Relaxed structures from a DFT study of the gas-phase ligand exchange NbCl5 + AlH3 → NbHCl4 + AlH2Cl

They can include metastable forms and fragments. Learned potentials proposed many of the starting structures.

A free molecule (5 Cl and 1 Nb atoms, singlet), relaxed in ωB97X-D3(BJ):
6
pbc="F F F"
Nb 0.001 0 0.001
Cl 0.362 2.263 -0.229
Cl -1.362 0.033 -1.792
Cl 2.203 -0.382 -0.283
Cl -0.361 -2.262 0.241
Cl -0.842 0.347 2.062

A free molecule (4 Cl, 1 H and 1 Nb atoms, singlet), relaxed in ωB97X-D3(BJ):
6
pbc="F F F"
Nb 0.081 0.043 0.027
Cl 1.997 -0.42 -1.061
Cl -0.794 1.449 -1.547
Cl 0.059 1.506 1.738
Cl 0.018 -1.858 1.291
H -1.362 -0.719 -0.448

The products' complex (1 Al, 5 Cl, 3 H and 1 Nb atoms, singlet), relaxed in ωB97X-D3(BJ):
10
pbc="F F F"
Nb -1.097 0.235 0.633
Cl -1.943 0.662 -1.46
Cl -1.556 1.807 2.192
Cl -2.176 -1.598 1.307
Cl 2.973 -1.162 -0.033
Cl 0.879 1.708 -0.029
Al 1.385 -0.218 -1.022
H -0.053 -0.885 -0.42
H 0.288 -0.409 1.413
H 1.301 -0.14 -2.582

An intermediate (1 Al, 5 Cl, 3 H and 1 Nb atoms, singlet), relaxed in ωB97X-D3(BJ):
10
pbc="F F F"
Nb -0.185 0.93 0.765
Cl -0.043 3.097 0.205
Cl -2.279 0.698 -0.126
Cl 2.084 0.686 0.932
Cl -0.238 -1.654 0.961
Cl -0.717 0.876 2.96
Al 0.288 -1.411 -1.193
H -0.936 -1.756 -2.121
H 0.225 0.291 -0.933
H 1.802 -1.756 -1.451
